Relaxed structures: R3m NiS(11-20) on Fm-3m Li2Te(110)

7 cells of NiS(11-20) on 4 of Li2Te(110), with [1-10-7] along [1-10]; the film is strained by +2.9% and −3.2% in the plane and +0.1% along its normal. The learned potential PET-MAD placed the film on the substrate, for up to three pairs of terminations. DFT then relaxed up to 6 Å on each side of the interface, with the rest of the substrate held and the rest of the film rigid, and the same atoms of each slab alone.

The strained slab of R3m NiS(11-20) alone (63 Ni and 63 S atoms), relaxed in r2SCAN+rVV10:
126
Lattice="9.1698 0 0 0 12.968 0 0 0 26.88" pbc="T T F"
S 1.391 3.105 6.885
S 5.338 6.789 6.851
S 0.126 10.464 6.867
S 4.125 1.394 7.091
S 6.836 12.491 7.134
S 8.141 5.205 7.23
S 2.935 8.904 7.229
Ni 1.994 1.094 7.694
Ni 8.502 2.993 7.741
Ni 5.948 4.785 7.712
Ni 3.292 6.677 7.702
Ni 0.755 8.47 7.748
Ni 7.246 10.335 7.687
Ni 4.664 12.23 7.789
Ni 5.878 1.14 8.425
Ni 3.041 3.063 8.381
Ni 0.817 4.72 8.376
Ni 6.941 6.792 8.399
Ni 4.777 8.413 8.364
Ni 1.72 10.499 8.406
Ni 8.657 12.116 8.351
S 0.119 1.164 8.722
S 4.046 4.882 8.713
S 8.005 8.57 8.728
S 2.746 12.3 8.734
S 6.658 3.046 8.787
S 1.464 6.709 8.781
S 5.401 10.424 8.756
S 5.521 0.479 10.434
S 2.877 2.33 10.427
S 0.29 4.155 10.426
S 6.801 6.05 10.436
S 4.224 7.864 10.424
S 1.567 9.754 10.433
S 8.144 11.564 10.42
Ni 3.339 0.038 10.759
Ni 0.713 1.878 10.758
Ni 7.275 3.75 10.776
Ni 4.634 5.592 10.758
Ni 2.042 7.447 10.772
Ni 8.57 9.293 10.762
Ni 5.97 11.15 10.767
S 1.467 0.048 11.981
Ni 4.489 1.797 11.985
S 8.016 1.904 11.98
Ni 1.867 3.643 11.998
S 5.397 3.754 11.97
Ni 8.421 5.506 11.98
S 2.776 5.607 11.99
Ni 5.799 7.349 12.007
S 0.161 7.461 11.968
Ni 3.178 9.213 11.976
S 6.708 9.31 11.994
Ni 0.559 11.054 12.004
S 4.089 11.169 11.966
Ni 7.108 12.912 11.985
Ni 3.311 0.052 13.253
Ni 0.691 1.905 13.253
Ni 7.241 3.757 13.253
Ni 4.621 5.61 13.253
Ni 2.001 7.463 13.253
Ni 8.551 9.315 13.253
Ni 5.931 11.168 13.253
S 5.593 0.389 13.588
S 2.973 2.241 13.588
S 0.353 4.094 13.588
S 6.903 5.947 13.588
S 4.283 7.799 13.588
S 1.663 9.652 13.588
S 8.213 11.504 13.588
S 8.866 1.315 15.153
S 6.247 3.168 15.153
S 3.627 5.02 15.153
S 1.007 6.873 15.153
S 7.556 8.726 15.153
S 4.936 10.578 15.153
S 2.317 12.431 15.153
Ni 6.613 0.992 15.499
Ni 3.993 2.844 15.499
Ni 1.373 4.697 15.499
Ni 7.923 6.55 15.499
Ni 5.303 8.402 15.499
Ni 2.683 10.255 15.499
Ni 0.063 12.107 15.499
S 4.758 0.995 16.703
S 2.139 2.847 16.703
S 8.688 4.7 16.703
S 6.069 6.552 16.703
S 3.448 8.405 16.703
S 0.829 10.258 16.703
S 7.378 12.11 16.703
Ni 1.108 0.951 16.777
Ni 7.658 2.804 16.777
Ni 5.038 4.657 16.777
Ni 2.418 6.509 16.777
Ni 8.968 8.362 16.777
Ni 6.348 10.214 16.777
Ni 3.728 12.067 16.777
Ni 6.581 0.859 18.001
Ni 3.962 2.712 18.001
Ni 1.342 4.564 18.001
Ni 7.891 6.417 18.001
Ni 5.271 8.27 18.001
Ni 2.651 10.122 18.001
Ni 0.032 11.975 18.001
S 8.573 1.658 18.456
S 5.953 3.51 18.456
S 3.333 5.363 18.456
S 0.713 7.215 18.456
S 7.263 9.068 18.456
S 4.643 10.921 18.456
S 2.023 12.773 18.456
Ni 1.44 1.775 19.317
Ni 7.989 3.628 19.317
Ni 5.369 5.48 19.317
Ni 2.749 7.333 19.317
Ni 0.13 9.185 19.317
Ni 6.679 11.038 19.317
Ni 4.059 12.89 19.317
S 6.087 0.054 19.997
S 3.467 1.907 19.997
S 0.847 3.759 19.997
S 7.397 5.612 19.997
S 4.777 7.464 19.997
S 2.157 9.317 19.997
S 8.707 11.169 19.997
